Relaxed crystal structures

MgVO3 (R-3), relaxed in PBEsol:
{"group": "R-3", "cell": {"a": 4.965, "c": 13.822}, "sites": [["Mg", "6c", 0, 0, 0.3549], ["V", "6c", 0, 0, 0.1486], ["O", "18f", 0.3178, 0.0222, 0.2454]]}
